Relaxed surfaces of CuMg4O5 (I4/mmm)

Miller indices refer to the conventional cell with roughly a = 3.0 Å, c = 21.3 Å. A slab's termination, or an adsorbate's site, needn't be the most stable one. Unless it was free, the lattice is the bulk crystal's, which may come from another functional.

A (001) slab with C added as an adsorbate (1 C, 4 Cu, 16 Mg and 20 O atoms), relaxed in RPBE with the first 24 atoms held:
41
Lattice="6.0962 0 0 0 6.0962 0 0 0 22.9254" pbc="T T F"
O 1.524 1.524 5.915
O 4.572 1.524 5.915
O 1.524 4.572 5.915
O 4.572 4.572 5.915
Mg 0 0 5.969
Mg 3.048 0 5.969
Mg 0 3.048 5.969
Mg 3.048 3.048 5.969
O 0 0 8.091
O 3.048 0 8.091
Mg 1.524 1.524 8.084
Mg 4.572 1.524 8.084
O 0 3.048 8.091
O 3.048 3.048 8.091
Mg 1.524 4.572 8.084
Mg 4.572 4.572 8.084
Mg 0 0 10.23
Mg 3.048 0 10.23
O 1.524 1.524 10.238
O 4.572 1.524 10.238
Mg 0 3.048 10.23
Mg 3.048 3.048 10.23
O 1.524 4.572 10.238
O 4.572 4.572 10.238
O 0 0.008 12.337
O 0 3.04 12.337
Mg 1.506 1.524 12.4
Mg 4.59 1.524 12.4
O 3.048 3.083 12.419
Mg 1.479 4.572 12.393
Mg 4.617 4.572 12.393
O 3.048 6.061 12.419
Cu 3.048 0.128 14.614
O 1.573 1.524 14.613
O 4.524 1.524 14.613
Cu 3.048 2.921 14.614
Cu 0 0.311 14.768
Cu 0 2.737 14.768
O 1.154 4.572 14.763
O 4.942 4.572 14.763
C 0 4.572 15.572

A (001) slab with C added as an adsorbate (1 C, 4 Cu, 16 Mg and 20 O atoms), relaxed in RPBE with the first 24 atoms held:
41
Lattice="6.0962 0 0 0 6.0962 0 0 0 22.9254" pbc="T T F"
O 1.524 1.524 5.915
O 4.572 1.524 5.915
O 1.524 4.572 5.915
O 4.572 4.572 5.915
Mg 0 0 5.969
Mg 3.048 0 5.969
Mg 0 3.048 5.969
Mg 3.048 3.048 5.969
O 0 0 8.091
O 3.048 0 8.091
Mg 1.524 1.524 8.084
Mg 4.572 1.524 8.084
O 0 3.048 8.091
O 3.048 3.048 8.091
Mg 1.524 4.572 8.084
Mg 4.572 4.572 8.084
Mg 0 0 10.23
Mg 3.048 0 10.23
O 1.524 1.524 10.238
O 4.572 1.524 10.238
Mg 0 3.048 10.23
Mg 3.048 3.048 10.23
O 1.524 4.572 10.238
O 4.572 4.572 10.238
Mg 1.524 4.574 12.3
O 0.003 6.077 12.341
O 3.045 6.077 12.341
O 0.033 3.072 12.419
O 3.015 3.072 12.419
Mg 4.572 4.581 12.45
Mg 1.524 1.488 12.47
Mg 4.572 1.552 12.469
O 1.524 0.989 14.569
O 4.572 1.771 14.589
O 4.572 4.804 14.582
Cu 3.124 6.079 14.599
Cu 6.02 6.079 14.599
Cu 0.063 3.06 14.689
Cu 2.985 3.06 14.689
C 1.524 3.478 15.93
O 1.524 3.732 17.072

A (001) slab (4 Cu, 16 Mg and 20 O atoms), relaxed in RPBE with the first 24 atoms held:
40
Lattice="6.0962 0 0 0 6.0962 0 0 0 22.9254" pbc="T T F"
O 1.524 1.524 5.915
O 4.572 1.524 5.915
O 1.524 4.572 5.915
O 4.572 4.572 5.915
Mg 0 0 5.969
Mg 3.048 0 5.969
Mg 0 3.048 5.969
Mg 3.048 3.048 5.969
O 0 0 8.091
O 3.048 0 8.091
Mg 1.524 1.524 8.084
Mg 4.572 1.524 8.084
O 0 3.048 8.091
O 3.048 3.048 8.091
Mg 1.524 4.572 8.084
Mg 4.572 4.572 8.084
Mg 0 0 10.23
Mg 3.048 0 10.23
O 1.524 1.524 10.238
O 4.572 1.524 10.238
Mg 0 3.048 10.23
Mg 3.048 3.048 10.23
O 1.524 4.572 10.238
O 4.572 4.572 10.238
O 0 0 12.32
O 0 3.048 12.32
O 3.048 0 12.428
Mg 1.487 1.524 12.419
Mg 4.61 1.524 12.419
O 3.048 3.048 12.428
Mg 1.487 4.572 12.421
Mg 4.609 4.572 12.421
Cu 3.048 0.001 14.562
O 1.424 1.524 14.596
O 4.673 1.524 14.596
Cu 3.048 3.047 14.562
O 1.423 4.572 14.596
O 4.673 4.572 14.596
Cu 0 0 14.68
Cu 0 3.048 14.68
